Relaxed structures from a DFT study of these cases:
- HfCl4 adsorbed on a full inhibitor layer of trimethoxy(propyl)silane (bound by Si(nPr)(OMe)3 → SiC5H13O2* + CH3O*; 1.7 per nm²) on bare TiN(100)
- the reaction HfCl4 → HfCl3* + Cl* at a full inhibitor layer of trimethoxy(propyl)silane (bound by Si(nPr)(OMe)3 → SiC5H13O2* + CH3O*; 1.7 per nm²) on bare TiN(100)
- the reaction [CH3O]* + HfCl4 → Cl* + [CH3O]HfCl3 at a full inhibitor layer of trimethoxy(propyl)silane (bound by Si(nPr)(OMe)3 → SiC5H13O2* + CH3O*; 1.7 per nm²) on bare TiN(100)
- HfCl4 adsorbed on a full inhibitor layer of trimethoxy(propyl)silane (bound by Si(nPr)(OMe)3 → SiC5H13O2* + CH3O*; 1.7 per nm²), less one molecule per cell, on bare TiN(100)
- the reaction [CH3O]* + HfCl4 → Cl* + [CH3O]HfCl3* at a full inhibitor layer of trimethoxy(propyl)silane (bound by Si(nPr)(OMe)3 → SiC5H13O2* + CH3O*; 1.7 per nm²), less one molecule per cell, on bare TiN(100)

They can include metastable forms and reference structures, such as a clean host or a free molecule. Learned potentials proposed many of the starting structures, and made any amorphous part.

A slab (C12Cl4H32HfN80O6Si2Ti80), relaxed in r2SCAN+rVV10 with the first 80 atoms held:
217
Lattice="13.3585 0 0 0 13.3585 0 0 0 25" pbc="T T F"
N 0 0 6
N 6.679 0 6
Ti 4.676 0.668 6
Ti 11.355 0.668 6
N 2.672 1.336 6
N 9.351 1.336 6
Ti 0.668 2.004 6
Ti 7.347 2.004 6
N 5.343 2.672 6
N 12.023 2.672 6
Ti 3.34 3.34 6
Ti 10.019 3.34 6
N 1.336 4.008 6
N 8.015 4.008 6
Ti 6.011 4.676 6
Ti 12.691 4.676 6
N 4.008 5.343 6
N 10.687 5.343 6
Ti 2.004 6.011 6
Ti 8.683 6.011 6
N 0 6.679 6
N 6.679 6.679 6
Ti 4.676 7.347 6
Ti 11.355 7.347 6
N 2.672 8.015 6
N 9.351 8.015 6
Ti 0.668 8.683 6
Ti 7.347 8.683 6
N 5.343 9.351 6
N 12.023 9.351 6
Ti 3.34 10.019 6
Ti 10.019 10.019 6
N 1.336 10.687 6
N 8.015 10.687 6
Ti 6.011 11.355 6
Ti 12.691 11.355 6
N 4.008 12.023 6
N 10.687 12.023 6
Ti 2.004 12.691 6
Ti 8.683 12.691 6
Ti 0 0 8.112
Ti 6.679 0 8.112
N 4.676 0.668 8.112
N 11.355 0.668 8.112
Ti 2.672 1.336 8.112
Ti 9.351 1.336 8.112
N 0.668 2.004 8.112
N 7.347 2.004 8.112
Ti 5.343 2.672 8.112
Ti 12.023 2.672 8.112
N 3.34 3.34 8.112
N 10.019 3.34 8.112
Ti 1.336 4.008 8.112
Ti 8.015 4.008 8.112
N 6.011 4.676 8.112
N 12.691 4.676 8.112
Ti 4.008 5.343 8.112
Ti 10.687 5.343 8.112
N 2.004 6.011 8.112
N 8.683 6.011 8.112
Ti 0 6.679 8.112
Ti 6.679 6.679 8.112
N 4.676 7.347 8.112
N 11.355 7.347 8.112
Ti 2.672 8.015 8.112
Ti 9.351 8.015 8.112
N 0.668 8.683 8.112
N 7.347 8.683 8.112
Ti 5.343 9.351 8.112
Ti 12.023 9.351 8.112
N 3.34 10.019 8.112
N 10.019 10.019 8.112
Ti 1.336 10.687 8.112
Ti 8.015 10.687 8.112
N 6.011 11.355 8.112
N 12.691 11.355 8.112
Ti 4.008 12.023 8.112
Ti 10.687 12.023 8.112
N 2.004 12.691 8.112
N 8.683 12.691 8.112
Ti 11.337 0.642 10.202
Ti 4.682 0.67 10.236
N 2.668 1.339 10.234
N 9.343 1.334 10.225
Ti 0.662 1.998 10.2
Ti 7.338 2.001 10.21
N 5.346 2.673 10.239
N 12.028 2.663 10.227
Ti 10.025 3.329 10.22
Ti 3.363 3.361 10.208
N 1.338 4.006 10.229
N 8.004 4.001 10.23
Ti 5.978 4.676 10.202
Ti 12.688 4.691 10.212
N 10.69 5.347 10.223
Ti 2.018 6.025 10.225
Ti 8.689 6.003 10.22
N 0.012 6.679 10.236
N 6.673 6.68 10.231
Ti 4.654 7.343 10.224
Ti 11.372 7.352 10.221
N 9.356 8.021 10.232
Ti 7.334 8.691 10.209
Ti 10.043 10.039 10.205
N 8.015 10.687 10.229
Ti 12.68 11.342 10.232
Ti 5.991 11.368 10.235
N 4.005 12.019 10.245
Ti 2.016 12.663 10.206
Ti 8.696 12.689 10.21
N 0.002 13.354 10.23
N 6.686 0 10.252
N 4.004 5.347 10.26
N 2.673 8.024 10.265
Ti 0.673 8.685 10.253
N 12.026 9.348 10.255
N 5.334 9.351 10.256
N 1.336 10.683 10.253
N 10.686 12.023 10.254
Ti 3.337 10.019 10.42
Ti 13.337 0.002 12.217
Ti 2.633 1.33 12.211
Ti 9.451 1.318 12.214
Ti 12.05 2.679 12.212
Ti 1.351 3.987 12.211
Ti 8.04 4.093 12.205
Ti 10.656 5.247 12.203
Ti 6.664 6.66 12.21
Ti 9.253 8.02 12.208
Ti 8.05 10.695 12.212
N 4.68 0.708 12.33
Ti 5.221 2.716 12.28
N 6.03 4.678 12.31
Ti 0.086 6.617 12.274
N 4.694 7.343 12.339
Ti 2.653 7.944 12.337
N 0.646 8.676 12.348
Ti 5.455 9.355 12.327
Ti 12.029 9.458 12.295
N 10.008 10.003 12.321
Ti 1.28 10.722 12.329
N 12.665 11.376 12.337
Ti 4.005 12.121 12.317
N 1.988 12.723 12.32
N 8.687 12.699 12.312
Ti 6.672 13.246 12.286
N 11.366 0.681 12.356
N 0.662 2.001 12.378
N 3.315 3.324 12.355
N 10.022 3.328 12.383
N 12.686 4.653 12.359
N 1.997 5.978 12.362
N 8.679 6.006 12.388
N 7.375 8.673 12.353
N 6.034 11.359 12.367
Ti 4.007 5.352 12.523
N 3.351 10.024 12.517
Ti 10.676 12.021 12.517
N 11.307 7.31 12.636
N 7.392 2.025 12.65
Si 7.105 1.924 14.322
Si 11.591 7.335 14.315
O 4.145 5.307 14.379
O 10.533 11.946 14.394
O 5.629 2.667 14.489
O 13.106 6.658 14.487
Hf 3.357 10.085 14.539
O 6.914 0.305 14.611
H 9.789 1.135 14.567
O 11.728 8.949 14.634
H 8.515 7.217 14.721
H 8.513 11.628 14.68
H 11.099 3.249 14.875
H 5.479 6.775 14.95
Cl 1.09 10.927 14.898
Cl 3.98 12.416 14.923
Cl 2.59 7.86 15.036
Cl 5.688 9.436 15.008
H 9.56 10.223 14.975
H 8.667 3.624 15.057
H 6.069 5.094 15.077
H 1.229 5.413 15.134
C 9.498 11.316 15.07
H 12.941 4.724 15.236
H 10.244 5.484 15.219
C 5.185 5.742 15.19
C 8.412 2.627 15.445
H 3.949 3.337 15.419
C 0.186 5.625 15.371
C 9.677 1.747 15.478
C 10.41 6.531 15.51
H 4.241 1.573 15.574
C 4.698 2.562 15.573
H 11.83 1.855 15.694
C 10.967 2.523 15.686
C 9.061 7.242 15.674
H 6.616 12.033 15.822
H 9.217 8.3 15.903
H 11.925 10.522 15.926
C 6.833 13.093 15.925
C 11.947 9.436 15.966
H 9.513 11.566 16.141
H 4.887 5.732 16.248
H 9.575 0.991 16.26
H 12.918 9.101 16.332
H 0.123 5.969 16.405
H 7.783 13.226 16.443
H 6.029 0.2 16.497
H 5.214 2.737 16.521
H 8.034 2.801 16.459
H 7.99 5.564 16.534
H 10.917 6.473 16.485
H 10.95 3.08 16.627
H 11.151 9.077 16.624
C 8.19 6.615 16.755
H 7.231 7.131 16.836
H 8.687 6.662 17.728

A slab (C12Cl4H32HfN80O6Si2Ti80), relaxed in r2SCAN+rVV10 with the first 80 atoms held:
217
Lattice="13.3585 0 0 0 13.3585 0 0 0 25" pbc="T T F"
N 0 0 6
N 6.679 0 6
Ti 4.676 0.668 6
Ti 11.355 0.668 6
N 2.672 1.336 6
N 9.351 1.336 6
Ti 0.668 2.004 6
Ti 7.347 2.004 6
N 5.343 2.672 6
N 12.023 2.672 6
Ti 3.34 3.34 6
Ti 10.019 3.34 6
N 1.336 4.008 6
N 8.015 4.008 6
Ti 6.011 4.676 6
Ti 12.691 4.676 6
N 4.008 5.343 6
N 10.687 5.343 6
Ti 2.004 6.011 6
Ti 8.683 6.011 6
N 0 6.679 6
N 6.679 6.679 6
Ti 4.676 7.347 6
Ti 11.355 7.347 6
N 2.672 8.015 6
N 9.351 8.015 6
Ti 0.668 8.683 6
Ti 7.347 8.683 6
N 5.343 9.351 6
N 12.023 9.351 6
Ti 3.34 10.019 6
Ti 10.019 10.019 6
N 1.336 10.687 6
N 8.015 10.687 6
Ti 6.011 11.355 6
Ti 12.691 11.355 6
N 4.008 12.023 6
N 10.687 12.023 6
Ti 2.004 12.691 6
Ti 8.683 12.691 6
Ti 0 0 8.112
Ti 6.679 0 8.112
N 4.676 0.668 8.112
N 11.355 0.668 8.112
Ti 2.672 1.336 8.112
Ti 9.351 1.336 8.112
N 0.668 2.004 8.112
N 7.347 2.004 8.112
Ti 5.343 2.672 8.112
Ti 12.023 2.672 8.112
N 3.34 3.34 8.112
N 10.019 3.34 8.112
Ti 1.336 4.008 8.112
Ti 8.015 4.008 8.112
N 6.011 4.676 8.112
N 12.691 4.676 8.112
Ti 4.008 5.343 8.112
Ti 10.687 5.343 8.112
N 2.004 6.011 8.112
N 8.683 6.011 8.112
Ti 0 6.679 8.112
Ti 6.679 6.679 8.112
N 4.676 7.347 8.112
N 11.355 7.347 8.112
Ti 2.672 8.015 8.112
Ti 9.351 8.015 8.112
N 0.668 8.683 8.112
N 7.347 8.683 8.112
Ti 5.343 9.351 8.112
Ti 12.023 9.351 8.112
N 3.34 10.019 8.112
N 10.019 10.019 8.112
Ti 1.336 10.687 8.112
Ti 8.015 10.687 8.112
N 6.011 11.355 8.112
N 12.691 11.355 8.112
Ti 4.008 12.023 8.112
Ti 10.687 12.023 8.112
N 2.004 12.691 8.112
N 8.683 12.691 8.112
Ti 7.341 1.996 10.138
N 13.351 -0.001 10.234
Ti 4.705 0.677 10.214
N 2.671 1.343 10.222
Ti 0.633 1.993 10.204
N 5.353 2.672 10.229
Ti 10.025 3.301 10.241
Ti 3.36 3.361 10.208
N 1.335 4.004 10.232
Ti 5.979 4.674 10.215
Ti 12.677 4.676 10.223
N 10.68 5.339 10.243
Ti 2.013 6.016 10.209
Ti 8.681 5.997 10.234
N 0.004 6.673 10.236
N 6.677 6.675 10.233
Ti 4.673 7.317 10.199
Ti 11.363 7.35 10.195
N 2.672 8.017 10.23
N 9.356 8.013 10.246
Ti 0.643 8.676 10.225
Ti 7.346 8.68 10.213
N 5.348 9.351 10.235
N 12.02 9.352 10.248
Ti 3.353 10.007 10.201
Ti 10.04 10.03 10.232
N 1.338 10.68 10.23
N 8.023 10.694 10.242
Ti 6.032 11.387 10.231
Ti 12.677 11.363 10.228
N 4.013 12.023 10.226
Ti 1.994 12.692 10.195
Ti 8.688 12.726 10.241
N 6.69 0.015 10.263
N 9.34 1.338 10.292
N 12.018 2.662 10.259
N 8.003 3.991 10.264
N 4 5.347 10.258
N 10.681 12.032 10.26
Ti 11.348 0.664 10.41
Ti 2.666 1.318 12.187
Ti 1.359 3.982 12.209
Ti 10.642 5.262 12.225
Ti 6.658 6.672 12.218
Ti 2.685 8.038 12.212
Ti 9.253 8.034 12.236
Ti 5.359 9.369 12.222
Ti 1.375 10.67 12.208
Ti 8.022 10.687 12.226
Ti 3.991 12.014 12.201
N 4.651 0.654 12.312
N 0.703 2.004 12.318
Ti 5.203 2.737 12.272
Ti 12.069 2.722 12.345
N 3.303 3.341 12.34
Ti 8.013 4.064 12.258
N 5.998 4.694 12.325
N 12.702 4.69 12.325
Ti 0.116 6.621 12.273
N 4.68 7.374 12.328
N 0.682 8.689 12.346
Ti 12.066 9.463 12.296
N 2.053 12.672 12.29
Ti 0.09 13.31 12.303
Ti 6.642 13.262 12.339
Ti 9.386 1.35 12.408
N 10.009 3.353 12.386
N 2.005 6.019 12.357
N 8.663 6.003 12.4
N 7.337 8.683 12.398
N 3.35 10.014 12.382
N 10.005 9.99 12.351
N 12.727 11.338 12.354
N 6.006 11.35 12.404
Ti 10.644 11.983 12.364
N 8.662 12.685 12.366
Ti 3.978 5.39 12.51
N 11.399 0.654 12.561
N 11.308 7.307 12.707
N 7.281 2.112 12.924
O 5.139 2.512 14.369
O 4.056 5.469 14.39
Si 11.709 7.435 14.355
Si 6.702 1.915 14.536
O 13.229 6.768 14.457
O 11.916 9.082 14.535
O 10.699 11.994 14.479
O 6.546 0.235 14.585
Hf 11.605 0.442 14.745
H 8.724 7.401 14.81
Cl 0.61 13.154 14.834
Cl 9.357 1.32 14.946
Cl 12.267 2.881 14.916
H 6.066 5.593 14.873
H 9.602 10.315 14.893
H 3.377 1.627 15.006
H 8.741 11.873 15.119
H 4.64 12.964 15.128
H 3.508 3.403 15.213
H 1.609 5.972 15.187
C 5.073 5.967 15.191
H 5.107 7.07 15.162
C 9.696 11.346 15.243
C 4.044 2.456 15.275
H 5.958 11.788 15.34
H 10.472 5.641 15.425
H 0.439 9.406 15.355
C 5.685 12.839 15.435
C 0.579 6.114 15.519
H 12.613 10.73 15.537
C 12.75 9.652 15.554
H 0.12 5.147 15.732
C 10.6 6.711 15.651
C 9.234 7.393 15.786
H 8.104 3.377 15.904
C 7.19 2.812 16.117
H 9.375 8.44 16.069
H 4.935 5.665 16.239
H 4.404 2.294 16.295
H 6.408 3.56 16.291
H 9.973 11.363 16.3
H 0.566 6.74 16.414
H 8.151 5.662 16.515
H 12.46 9.266 16.536
H 5.799 13.151 16.475
H 11.122 6.734 16.618
C 8.329 6.702 16.798
H 7.36 7.201 16.873
Cl 11.534 0.099 17.167
H 7.992 1.1 17.194
C 7.403 1.997 17.401
H 6.432 1.657 17.779
H 8.787 6.7 17.79
H 9.109 3.097 18.134
C 8.109 2.815 18.475
H 7.557 3.732 18.698
H 8.22 2.25 19.402

A slab (C12H32N80O6Si2Ti80), relaxed in r2SCAN+rVV10 with the first 80 atoms held:
212
Lattice="13.3585 0 0 0 13.3585 0 0 0 25" pbc="T T F"
N 0 0 6
N 6.679 0 6
Ti 4.676 0.668 6
Ti 11.355 0.668 6
N 2.672 1.336 6
N 9.351 1.336 6
Ti 0.668 2.004 6
Ti 7.347 2.004 6
N 5.343 2.672 6
N 12.023 2.672 6
Ti 3.34 3.34 6
Ti 10.019 3.34 6
N 1.336 4.008 6
N 8.015 4.008 6
Ti 6.011 4.676 6
Ti 12.691 4.676 6
N 4.008 5.343 6
N 10.687 5.343 6
Ti 2.004 6.011 6
Ti 8.683 6.011 6
N 0 6.679 6
N 6.679 6.679 6
Ti 4.676 7.347 6
Ti 11.355 7.347 6
N 2.672 8.015 6
N 9.351 8.015 6
Ti 0.668 8.683 6
Ti 7.347 8.683 6
N 5.343 9.351 6
N 12.023 9.351 6
Ti 3.34 10.019 6
Ti 10.019 10.019 6
N 1.336 10.687 6
N 8.015 10.687 6
Ti 6.011 11.355 6
Ti 12.691 11.355 6
N 4.008 12.023 6
N 10.687 12.023 6
Ti 2.004 12.691 6
Ti 8.683 12.691 6
Ti 0 0 8.112
Ti 6.679 0 8.112
N 4.676 0.668 8.112
N 11.355 0.668 8.112
Ti 2.672 1.336 8.112
Ti 9.351 1.336 8.112
N 0.668 2.004 8.112
N 7.347 2.004 8.112
Ti 5.343 2.672 8.112
Ti 12.023 2.672 8.112
N 3.34 3.34 8.112
N 10.019 3.34 8.112
Ti 1.336 4.008 8.112
Ti 8.015 4.008 8.112
N 6.011 4.676 8.112
N 12.691 4.676 8.112
Ti 4.008 5.343 8.112
Ti 10.687 5.343 8.112
N 2.004 6.011 8.112
N 8.683 6.011 8.112
Ti 0 6.679 8.112
Ti 6.679 6.679 8.112
N 4.676 7.347 8.112
N 11.355 7.347 8.112
Ti 2.672 8.015 8.112
Ti 9.351 8.015 8.112
N 0.668 8.683 8.112
N 7.347 8.683 8.112
Ti 5.343 9.351 8.112
Ti 12.023 9.351 8.112
N 3.34 10.019 8.112
N 10.019 10.019 8.112
Ti 1.336 10.687 8.112
Ti 8.015 10.687 8.112
N 6.011 11.355 8.112
N 12.691 11.355 8.112
Ti 4.008 12.023 8.112
Ti 10.687 12.023 8.112
N 2.004 12.691 8.112
N 8.683 12.691 8.112
N 0.001 -0.001 10.234
N 6.687 0.002 10.241
Ti 11.347 0.638 10.204
Ti 4.687 0.678 10.238
N 2.669 1.34 10.238
N 9.347 1.336 10.239
Ti 0.664 2.004 10.203
Ti 7.334 1.997 10.199
N 5.344 2.671 10.243
N 12.027 2.669 10.237
Ti 10.021 3.336 10.228
Ti 3.359 3.358 10.223
N 1.338 4.006 10.234
N 8.005 3.999 10.242
Ti 5.98 4.667 10.222
Ti 12.694 4.703 10.223
N 10.69 5.35 10.239
Ti 2.016 6.01 10.215
Ti 8.685 6.007 10.232
N 0.006 6.681 10.236
N 6.676 6.677 10.233
Ti 4.669 7.319 10.2
Ti 11.359 7.354 10.189
N 2.671 8.017 10.235
N 9.357 8.021 10.241
Ti 0.644 8.674 10.24
Ti 7.35 8.683 10.213
N 5.344 9.346 10.235
N 12.02 9.35 10.245
Ti 3.345 10.013 10.206
Ti 10.046 10.038 10.221
N 1.332 10.684 10.238
N 8.018 10.685 10.235
Ti 6.012 11.377 10.231
Ti 12.666 11.351 10.224
N 4.004 12.024 10.232
Ti 2.002 12.687 10.207
Ti 8.695 12.69 10.222
N 4.003 5.344 10.265
N 10.684 12.023 10.265
Ti 2.646 1.307 12.22
Ti 9.451 1.319 12.222
Ti 12.047 2.687 12.219
Ti 1.351 3.982 12.219
Ti 8.045 4.093 12.222
Ti 10.661 5.255 12.224
Ti 6.657 6.672 12.218
Ti 2.688 8.035 12.221
Ti 9.248 8.023 12.23
Ti 5.358 9.367 12.223
Ti 1.366 10.686 12.219
Ti 8.037 10.683 12.221
Ti 3.983 12.015 12.218
Ti 13.341 13.347 12.225
Ti 5.216 2.735 12.283
N 6.019 4.682 12.34
Ti 0.123 6.633 12.271
N 4.679 7.368 12.337
Ti 12.045 9.484 12.29
N 10.006 10.009 12.341
N 8.68 12.696 12.338
Ti 6.641 13.224 12.28
N 4.661 0.661 12.373
N 11.367 0.684 12.355
N 0.667 1.998 12.383
N 3.315 3.328 12.376
N 10.024 3.332 12.406
N 12.696 4.668 12.381
N 2.008 6.017 12.369
N 8.676 6.012 12.405
N 0.676 8.695 12.361
N 7.338 8.681 12.396
N 3.34 10.017 12.388
N 6.003 11.336 12.406
N 12.709 11.367 12.373
N 2.002 12.689 12.388
Ti 3.984 5.385 12.516
Ti 10.66 12.03 12.533
N 7.379 2.022 12.681
N 11.308 7.317 12.701
Si 7.03 1.843 14.327
Si 11.707 7.456 14.341
O 4.061 5.447 14.417
O 10.618 12.001 14.417
O 6.774 0.202 14.509
O 5.574 2.627 14.516
O 13.231 6.792 14.512
O 11.907 9.101 14.515
H 8.74 7.529 14.735
H 9.044 10.719 14.84
H 5.446 6.903 14.901
H 6.005 5.219 15.079
H 4.958 12.789 15.13
H 3.93 1.591 15.233
H 13.167 4.817 15.162
H 1.398 5.632 15.214
C 5.128 5.881 15.186
H 9.253 1.925 15.279
H 8.52 3.508 15.271
C 9.609 11.576 15.261
H 3.903 3.372 15.4
H 10.393 5.707 15.418
C 0.327 5.754 15.385
H 0.39 9.521 15.365
H 12.523 10.836 15.373
C 4.523 2.479 15.471
C 8.318 2.455 15.519
C 12.692 9.767 15.503
H 6.397 11.806 15.485
H 8.884 12.379 15.461
C 6.004 12.823 15.451
C 10.563 6.772 15.637
C 9.22 7.505 15.725
H 9.392 8.549 16.002
H 10.018 11.239 16.227
H 4.861 5.913 16.253
H 8.023 5.829 16.393
H 0.15 6.036 16.425
H 6.064 13.273 16.445
H 4.934 2.383 16.48
H 12.373 9.462 16.504
H 11.06 6.791 16.617
C 8.252 6.852 16.702
H 7.309 7.402 16.757
C 8.031 2.328 17.02
H 7.853 1.277 17.272
H 7.113 2.871 17.269
H 10.104 2.32 17.646
H 9.356 3.918 17.655
H 8.681 6.81 17.707
C 9.18 2.86 17.867
H 8.975 2.76 18.934

A slab (C12H32N80O6Si2Ti80), relaxed in r2SCAN+rVV10 with the first 80 atoms held:
212
Lattice="13.3585 0 0 0 13.3585 0 0 0 25" pbc="T T F"
N 0 0 6
N 6.679 0 6
Ti 4.676 0.668 6
Ti 11.355 0.668 6
N 2.672 1.336 6
N 9.351 1.336 6
Ti 0.668 2.004 6
Ti 7.347 2.004 6
N 5.343 2.672 6
N 12.023 2.672 6
Ti 3.34 3.34 6
Ti 10.019 3.34 6
N 1.336 4.008 6
N 8.015 4.008 6
Ti 6.011 4.676 6
Ti 12.691 4.676 6
N 4.008 5.343 6
N 10.687 5.343 6
Ti 2.004 6.011 6
Ti 8.683 6.011 6
N 0 6.679 6
N 6.679 6.679 6
Ti 4.676 7.347 6
Ti 11.355 7.347 6
N 2.672 8.015 6
N 9.351 8.015 6
Ti 0.668 8.683 6
Ti 7.347 8.683 6
N 5.343 9.351 6
N 12.023 9.351 6
Ti 3.34 10.019 6
Ti 10.019 10.019 6
N 1.336 10.687 6
N 8.015 10.687 6
Ti 6.011 11.355 6
Ti 12.691 11.355 6
N 4.008 12.023 6
N 10.687 12.023 6
Ti 2.004 12.691 6
Ti 8.683 12.691 6
Ti 0 0 8.112
Ti 6.679 0 8.112
N 4.676 0.668 8.112
N 11.355 0.668 8.112
Ti 2.672 1.336 8.112
Ti 9.351 1.336 8.112
N 0.668 2.004 8.112
N 7.347 2.004 8.112
Ti 5.343 2.672 8.112
Ti 12.023 2.672 8.112
N 3.34 3.34 8.112
N 10.019 3.34 8.112
Ti 1.336 4.008 8.112
Ti 8.015 4.008 8.112
N 6.011 4.676 8.112
N 12.691 4.676 8.112
Ti 4.008 5.343 8.112
Ti 10.687 5.343 8.112
N 2.004 6.011 8.112
N 8.683 6.011 8.112
Ti 0 6.679 8.112
Ti 6.679 6.679 8.112
N 4.676 7.347 8.112
N 11.355 7.347 8.112
Ti 2.672 8.015 8.112
Ti 9.351 8.015 8.112
N 0.668 8.683 8.112
N 7.347 8.683 8.112
Ti 5.343 9.351 8.112
Ti 12.023 9.351 8.112
N 3.34 10.019 8.112
N 10.019 10.019 8.112
Ti 1.336 10.687 8.112
Ti 8.015 10.687 8.112
N 6.011 11.355 8.112
N 12.691 11.355 8.112
Ti 4.008 12.023 8.112
Ti 10.687 12.023 8.112
N 2.004 12.691 8.112
N 8.683 12.691 8.112
N 0.001 -0.001 10.234
N 6.687 0.003 10.242
Ti 11.347 0.638 10.204
Ti 4.687 0.678 10.238
N 2.669 1.34 10.238
N 9.347 1.336 10.239
Ti 0.664 2.005 10.203
Ti 7.335 1.997 10.195
N 5.344 2.67 10.241
N 12.028 2.669 10.237
Ti 10.022 3.336 10.228
Ti 3.36 3.358 10.223
N 1.338 4.007 10.234
N 8.005 3.999 10.241
Ti 5.98 4.668 10.221
Ti 12.694 4.704 10.223
N 10.69 5.35 10.238
Ti 2.016 6.01 10.216
Ti 8.685 6.007 10.231
N 0.006 6.681 10.237
N 6.676 6.677 10.233
Ti 4.669 7.318 10.2
Ti 11.36 7.354 10.19
N 2.672 8.017 10.236
N 9.358 8.021 10.241
Ti 0.644 8.674 10.24
Ti 7.35 8.683 10.214
N 5.344 9.346 10.236
N 12.021 9.35 10.245
Ti 3.345 10.013 10.206
Ti 10.046 10.038 10.221
N 1.332 10.684 10.238
N 8.018 10.685 10.235
Ti 6.012 11.378 10.231
Ti 12.667 11.35 10.224
N 4.004 12.024 10.232
Ti 2.002 12.687 10.207
Ti 8.695 12.69 10.222
N 4.003 5.343 10.265
N 10.685 12.023 10.265
Ti 2.646 1.307 12.219
Ti 9.451 1.319 12.222
Ti 12.047 2.686 12.22
Ti 1.352 3.982 12.22
Ti 8.045 4.092 12.221
Ti 10.661 5.255 12.223
Ti 6.658 6.671 12.218
Ti 2.689 8.035 12.222
Ti 9.248 8.023 12.229
Ti 5.359 9.368 12.224
Ti 1.366 10.686 12.22
Ti 8.037 10.683 12.22
Ti 3.983 12.016 12.219
Ti 13.341 13.348 12.225
Ti 5.216 2.734 12.281
N 6.019 4.681 12.338
Ti 0.124 6.633 12.272
N 4.68 7.369 12.336
Ti 12.045 9.485 12.289
N 10.006 10.008 12.34
N 8.68 12.697 12.336
Ti 6.642 13.224 12.281
N 4.661 0.661 12.373
N 11.367 0.683 12.356
N 0.667 1.998 12.383
N 3.316 3.328 12.375
N 10.024 3.332 12.406
N 12.696 4.668 12.38
N 2.009 6.016 12.373
N 8.675 6.012 12.404
N 0.677 8.694 12.363
N 7.338 8.681 12.396
N 3.34 10.017 12.388
N 6.003 11.337 12.407
N 12.709 11.367 12.374
N 2.002 12.689 12.387
Ti 3.987 5.384 12.519
Ti 10.661 12.031 12.533
N 7.381 2.021 12.684
N 11.307 7.317 12.697
Si 7.028 1.848 14.328
Si 11.699 7.458 14.338
O 4.087 5.444 14.419
O 10.612 11.997 14.417
O 6.781 0.205 14.512
O 5.566 2.623 14.512
O 13.217 6.784 14.52
O 11.906 9.102 14.512
H 8.726 7.571 14.732
H 8.983 10.772 14.804
H 5.51 6.863 14.912
H 6.039 5.165 15.033
H 13.139 4.796 15.125
H 3.906 1.578 15.176
H 8.601 3.48 15.183
C 5.178 5.84 15.176
H 4.979 12.797 15.177
H 1.362 5.615 15.255
C 9.617 11.558 15.266
H 9.191 1.857 15.428
H 3.893 3.352 15.406
C 0.284 5.731 15.388
H 10.349 5.73 15.418
H 0.397 9.511 15.352
H 12.534 10.83 15.376
C 4.505 2.452 15.452
C 8.293 2.483 15.534
C 12.7 9.76 15.499
H 6.422 11.803 15.478
C 6.033 12.822 15.466
C 10.541 6.792 15.633
H 8.948 12.38 15.567
C 9.213 7.553 15.718
H 9.408 8.598 15.977
H 4.936 5.849 16.25
H 10.043 11.115 16.181
H 7.984 5.914 16.417
H 0.066 5.989 16.427
H 4.904 2.315 16.46
H 12.388 9.449 16.501
H 6.128 13.26 16.463
H 11.039 6.809 16.612
C 8.238 6.936 16.711
H 7.309 7.505 16.766
C 7.888 2.576 17.01
H 7.019 3.236 17.106
H 7.575 1.592 17.377
H 9.338 4.089 17.551
H 8.674 6.896 17.713
H 9.89 2.439 17.826
C 9.022 3.098 17.885
H 8.723 3.173 18.932
